Relaxed surfaces of Cu2CdSnS4 (I-42m)

Miller indices refer to the conventional cell with roughly a = 5.6 Å, c = 11.0 Å. A slab's termination, or an adsorbate's site, needn't be the most stable one. Unless it was free, the lattice is the bulk crystal's, which may come from another functional.

A (001) slab with S added as an adsorbate (4 Cd, 8 Cu, 17 S and 4 Sn atoms), relaxed in r2SCAN with the first 18 atoms held:
33
Lattice="5.5821 5.5821 0 -5.5821 5.5821 0 0 0 25.2622" pbc="T T F"
Cu 0 2.791 7.002
Cu 0 8.373 7.002
S -1.562 4.223 7.108
S 4.02 4.223 7.108
S -4.02 6.941 7.108
S 1.562 6.941 7.108
Cd 0 0 8.63
Cd 0 5.582 8.63
Sn -2.791 2.791 8.659
Sn 2.791 2.791 8.659
S -4.138 4.142 10.181
S 1.444 4.142 10.181
S -1.444 7.022 10.181
S 4.138 7.022 10.181
Cu 0 2.791 11.373
Cu -2.791 5.582 11.389
Cu 2.791 5.582 11.389
Cu 0 8.373 11.373
S -1.345 4.236 12.587
S 4.214 4.22 12.587
S -4.226 6.93 12.564
S 1.34 6.924 12.594
Sn -0.014 5.59 14.132
Cd 2.655 8.47 14.103
Sn 0.005 11.154 14.078
Cd 2.775 2.791 14.15
S -1.017 1.777 15.453
S 1.222 4.15 15.638
S -1.274 6.996 15.676
S 1.146 9.745 15.715
Cu -2.844 5.568 15.797
Cu 2.549 5.482 16.561
S 4.056 6.709 17.351

A (001) slab with S added as an adsorbate (4 Cd, 8 Cu, 17 S and 4 Sn atoms), relaxed in r2SCAN with the first 18 atoms held:
33
Lattice="5.5821 5.5821 0 -5.5821 5.5821 0 0 0 25.2622" pbc="T T F"
Cu 0 2.791 7.002
Cu 0 8.373 7.002
S -1.562 4.223 7.108
S 4.02 4.223 7.108
S -4.02 6.941 7.108
S 1.562 6.941 7.108
Cd 0 0 8.63
Cd 0 5.582 8.63
Sn -2.791 2.791 8.659
Sn 2.791 2.791 8.659
S -4.138 4.142 10.181
S 1.444 4.142 10.181
S -1.444 7.022 10.181
S 4.138 7.022 10.181
Cu 0 2.791 11.373
Cu -2.791 5.582 11.389
Cu 2.791 5.582 11.389
Cu 0 8.373 11.373
S -1.301 9.856 12.549
S 1.307 1.349 12.582
S -1.354 4.218 12.601
S 1.357 6.907 12.596
Cd -2.758 8.394 13.973
Sn -0.088 5.653 14.125
Sn -0.01 0.01 14.175
Cd 2.764 8.379 14.18
S -1.071 7.307 15.572
S -4.159 4.355 15.7
S 4.036 6.733 15.665
Cu -2.683 5.906 15.784
Cu 2.74 5.046 15.991
S 1.812 3.079 16.323
S 0.383 4.641 16.326

A (001) slab (4 Cd, 8 Cu, 16 S and 4 Sn atoms), relaxed in r2SCAN with the first 18 atoms held:
32
Lattice="5.5821 5.5821 0 -5.5821 5.5821 0 0 0 25.2622" pbc="T T F"
Cu 0 2.791 7.002
Cu 0 8.373 7.002
S -1.562 4.223 7.108
S 4.02 4.223 7.108
S -4.02 6.941 7.108
S 1.562 6.941 7.108
Cd 0 0 8.63
Cd 0 5.582 8.63
Sn -2.791 2.791 8.659
Sn 2.791 2.791 8.659
S -4.138 4.142 10.181
S 1.444 4.142 10.181
S -1.444 7.022 10.181
S 4.138 7.022 10.181
Cu 0 2.791 11.373
Cu -2.791 5.582 11.389
Cu 2.791 5.582 11.389
Cu 0 8.373 11.373
S 1.343 1.346 12.579
S -1.343 4.235 12.577
S 1.348 6.933 12.578
S -1.349 9.811 12.579
Cd -2.783 2.788 14.121
Sn 0.003 5.584 14.102
Cd -2.792 8.367 14.124
Sn 0 11.156 14.102
S 1.232 4.148 15.648
S 1.234 9.725 15.649
S -1.226 1.428 15.65
Cu 2.792 5.582 15.749
S -1.229 7.012 15.652
Cu -2.788 5.577 15.754

A (001) slab (4 Cd, 8 Cu, 16 S and 4 Sn atoms), relaxed in HSE06+D4 with the first 18 atoms held:
32
Lattice="5.5821 5.5821 0 -5.5821 5.5821 0 0 0 25.2622" pbc="T T F"
Cu 0 2.791 7.002
Cu 0 8.373 7.002
S -1.562 4.223 7.108
S 4.02 4.223 7.108
S -4.02 6.941 7.108
S 1.562 6.941 7.108
Cd 0 0 8.63
Cd 0 5.582 8.63
Sn -2.791 2.791 8.659
Sn 2.791 2.791 8.659
S -4.138 4.142 10.181
S 1.444 4.142 10.181
S -1.444 7.022 10.181
S 4.138 7.022 10.181
Cu 0 2.791 11.373
Cu -2.791 5.582 11.389
Cu 2.791 5.582 11.389
Cu 0 8.373 11.373
S -1.345 4.24 12.583
S 4.237 4.24 12.583
S -4.237 6.924 12.583
S 1.345 6.924 12.583
Sn 0 0 14.059
Cd -2.791 2.791 14.08
Cd 2.791 2.791 14.08
Sn 0 5.582 14.059
S -1.214 1.438 15.573
S 1.214 4.144 15.573
S -1.214 7.02 15.573
S 1.214 9.727 15.573
Cu -2.791 5.582 15.734
Cu 2.791 5.582 15.734

A (001) slab with S added as an adsorbate (4 Cd, 8 Cu, 17 S and 4 Sn atoms), relaxed in HSE06+D4 with the first 18 atoms held:
33
Lattice="5.5821 5.5821 0 -5.5821 5.5821 0 0 0 25.2622" pbc="T T F"
Cu 0 2.791 7.002
Cu 0 8.373 7.002
S -1.562 4.223 7.108
S 4.02 4.223 7.108
S -4.02 6.941 7.108
S 1.562 6.941 7.108
Cd 0 0 8.63
Cd 0 5.582 8.63
Sn -2.791 2.791 8.659
Sn 2.791 2.791 8.659
S -4.138 4.142 10.181
S 1.444 4.142 10.181
S -1.444 7.022 10.181
S 4.138 7.022 10.181
Cu 0 2.791 11.373
Cu -2.791 5.582 11.389
Cu 2.791 5.582 11.389
Cu 0 8.373 11.373
S -1.348 4.241 12.594
S 4.218 4.228 12.593
S -4.222 6.926 12.567
S 1.332 6.911 12.596
Sn -5.569 5.571 14.027
Cd 2.776 2.799 14.112
Sn -0.018 5.588 14.092
Cd 2.648 8.463 14.055
S -1.011 1.765 15.353
S 1.183 4.124 15.56
S -1.243 7.015 15.6
S 1.142 9.756 15.633
Cu -2.832 5.586 15.772
Cu 2.539 5.445 16.501
S 4.099 6.674 17.24
